Relaxed structures from a DFT study of one Bi atom on free-standing graphene with a divacancy

They can include metastable forms and reference structures, such as a clean host or a free molecule. Learned potentials proposed many of the starting structures, and made any amorphous part.

A slab (BiC70, net moment 1 μB), relaxed in r2SCAN+rVV10:
71
Lattice="14.7285 0 0 -7.3642 12.7552 0 0 0 14" pbc="T T F"
C 4.296 6.022 6.05
C 4.308 4.61 6.097
C 1.836 6.037 6.1
C 6.761 6.012 6.14
C 3.065 6.733 6.051
C 5.525 6.718 6.08
C 3.053 8.146 6.082
C 5.512 8.124 6.131
C 4.278 8.837 6.132
C 1.824 8.862 6.145
C 5.542 2.484 6.246
C 3.084 3.919 6.165
C 5.537 3.894 6.153
C 1.85 4.632 6.165
C 6.768 4.595 6.167
C -0.622 6.043 6.249
C 0.601 6.744 6.159
C 7.984 6.713 6.226
C 0.593 8.161 6.174
C 1.819 10.272 6.229
C 6.751 0.356 6.34
C 4.311 1.785 6.336
C 6.766 1.771 6.297
C 3.102 2.516 6.315
C 7.998 2.471 6.315
C 0.626 3.946 6.315
C 7.993 3.888 6.265
C -0.611 4.628 6.336
C 9.223 4.592 6.313
C -3.07 6.026 6.341
C 9.213 6.009 6.287
C -1.851 6.747 6.302
C 10.432 6.73 6.335
C 7.974 8.129 6.308
C -1.861 8.164 6.324
C 6.737 8.811 6.277
C -0.632 8.868 6.274
C 4.26 10.241 6.276
C -0.637 10.285 6.321
C 0.595 10.984 6.291
C 3.051 10.971 6.306
C 0.61 12.4 6.334
C 9.21 0.347 6.39
C 9.224 1.76 6.41
C 10.451 3.886 6.414
C 11.668 4.605 6.401
C -4.307 8.151 6.396
C -3.09 8.87 6.42
C 9.189 8.851 6.445
C -1.863 10.996 6.423
C -1.848 12.409 6.406
C 3.068 12.385 6.439
C 4.294 0.371 6.466
C 10.466 2.461 6.496
C 0.643 2.556 6.55
C -1.827 3.905 6.461
C 6.719 10.2 6.512
C -3.104 10.295 6.508
C 5.472 10.921 6.509
C 1.891 1.837 6.552
C 11.669 0.316 6.651
C 11.686 1.755 6.655
C 12.924 2.491 6.668
C -5.564 10.265 6.66
C -4.325 11 6.666
C -4.307 12.44 6.678
C 1.911 0.48 6.819
C -0.543 1.895 6.811
C 7.902 10.86 6.79
C 5.452 12.276 6.782
Bi 7.358 12.747 7.95

A slab (C70), relaxed in r2SCAN+rVV10:
70
Lattice="14.7285 0 0 -7.3642 12.7552 0 0 0 14" pbc="T T F"
C 1.77 0.021 7.007
C 4.291 0.302 6.996
C 6.744 0.348 6.988
C 9.188 0.386 6.989
C 11.63 0.451 6.999
C -0.87 1.545 7.007
C 1.689 1.476 7.011
C 4.233 1.71 7.003
C 6.7 1.771 6.992
C 9.134 1.8 6.987
C 11.532 1.845 6.994
C 0.431 2.202 7.011
C 2.953 2.321 7.01
C 5.462 2.463 7
C 7.913 2.502 6.989
C 10.34 2.533 6.989
C 12.788 2.457 6.999
C 0.532 3.719 7.01
C 2.997 3.785 7.013
C -1.887 3.868 6.997
C 5.473 3.887 7.005
C 7.923 3.928 6.993
C 10.371 3.943 6.988
C -0.638 4.522 7.003
C 1.777 4.49 7.013
C 4.236 4.568 7.012
C 6.703 4.633 7.001
C 11.623 4.604 6.99
C 9.154 4.65 6.99
C -3.073 6.016 6.989
C -0.6 5.963 6.999
C 1.835 5.954 7.011
C 4.288 6.027 7.014
C 6.734 6.071 7.006
C 9.179 6.066 6.992
C -1.818 6.689 6.991
C 0.627 6.684 7.004
C 3.073 6.728 7.013
C 10.434 6.739 6.989
C 5.526 6.802 7.012
C 7.961 6.792 7
C -1.792 8.105 6.988
C 0.659 8.123 7
C -4.262 8.151 6.99
C 3.125 8.188 7.011
C 7.999 8.233 7.003
C 5.584 8.266 7.013
C -3.01 8.812 6.987
C -0.562 8.827 6.991
C 1.888 8.869 7.004
C 9.248 8.887 6.997
C 4.364 8.97 7.012
C 6.83 9.036 7.01
C -2.979 10.222 6.987
C -5.427 10.299 6.999
C -0.552 10.254 6.988
C 1.899 10.292 6.999
C 4.408 10.434 7.009
C 6.93 10.553 7.011
C -4.171 10.911 6.993
C -1.773 10.955 6.986
C 0.662 10.984 6.99
C 3.128 11.045 7.002
C 8.231 11.21 7.007
C 5.672 11.28 7.01
C -4.269 12.304 6.999
C -1.827 12.37 6.989
C 0.617 12.407 6.988
C 3.07 12.454 6.996
C 5.591 12.735 7.007
